Crystal record: Mo6NiGa (Pm-3)

This crystal was modelled from Mo6PtGa (Pm-3; itself a constructed crystal) by replacing Pt by Ni.

VASP relaxed the cell in r2SCAN, with PBE PAW potentials (Ni, Ga_d, Mo_sv), a 500 eV cutoff, Gaussian smearing of 0.1 eV. That geometry also served for the hybrid HSE06 (VASP). A copy was also relaxed with the machine-learned potential SevenNet-0 and LDA (GPAW).

Computing times, on virtual CPUs of a shared Intel Xeon server
Method | k-points | One run
r2SCAN (VASP) | 8×8×8 | not given
LDA (GPAW) | 8×8×8 | 2.6 min on 2 CPUs
r2SCAN+rVV10 (VASP) | 8×8×8 | not given
HSE06 (VASP) | 6×6×6 | not given
SevenNet-0 | n/a | under 1 s on 1 CPU
PBEsol+DMFT (w2dynamics) | 10×10×10 | not given
One run is the wall time to compute the 8-atom cell from scratch, at fixed geometry with those k-points, plus any analysis of its bands, orbitals and charges, which differs between methods. HSE06 (VASP) takes its exact exchange from every second k-point along each axis. DMFT's k-points and times are for primitive cells, which can have fewer atoms, and one run covers its bands and all the iterations of its loop.

The properties listed below are for a state with no moment on Ni. Optical values are for the mean permittivity over polarisations, from direct transitions, broadened by 0.1 eV or more, and lack excitons, local fields and phonons. They have a k-mesh of their own (12×12×12), which can leave them a few per cent off. Free electrons have Gaussian fillings of 0.2 eV here, and an assumed damping of 0.1 eV. In tests on known metals, the reflectance of orange or red light was typically 5 points off, but up to 30 in coloured ones such as copper and gold. In tests on known crystals, the index and extinction at 193 nm were typically 0.1 off, and at times 0.6. HSE06 tends to make a metal's bands too wide and its moments too large, so a GGA is often nearer to measurement. The density of states is a broadened average over interpolated bands, and can be 20% or more from the value at the Fermi level itself.

The crystal is cubic (Pm-3). Its primitive cell in extended XYZ format, in Å:
8
Lattice="4.9074 0 0 0 4.9074 0 0 0 4.9074" pbc="T T T"
Ga 2.454 2.454 2.454
Mo 1.227 0 2.454
Mo 3.68 0 2.454
Mo 2.454 1.227 0
Mo 2.454 3.68 0
Mo 0 2.454 1.227
Mo 0 2.454 3.68
Ni 0 0 0

Property | Method and value
Formation energy (eV/atom) | r2SCAN gives −0.045, SevenNet-0 gives −0.179, LDA gives −0.087
Volume per atom (Å³) | r2SCAN gives 14.77, SevenNet-0 gives 15.20, LDA gives 14.15
Reflectance at 589 nm (%) | r2SCAN gives 60.7
Refractive index at 589 nm | r2SCAN gives 4.23
Extinction coefficient at 193 nm | r2SCAN gives 3.04
Bulk modulus (GPa) | SevenNet-0 gives 252
Density of states at E_F (states/eV per atom) | r2SCAN gives 0.68, HSE06 gives 0.42, LDA gives 0.70

It has no band gap in r2SCAN, and the states at the Fermi level are mainly Mo d and Ni d. It has none in HSE06 either. Dynamical mean-field theory (PBEsol+DMFT in w2dynamics; U = 3.2 eV and J = 0.53 eV on Mo d; U = 8.5 eV and J = 0.93 eV on Ni d) describes the paramagnet at 600 K. Such results depend on U and J. The paramagnet is a Fermi liquid. It has a mass enhancement of 1.2 and no large unscreened d moment.

At 0 K, SevenNet-0 finds no imaginary vibration in a supercell of 64 atoms.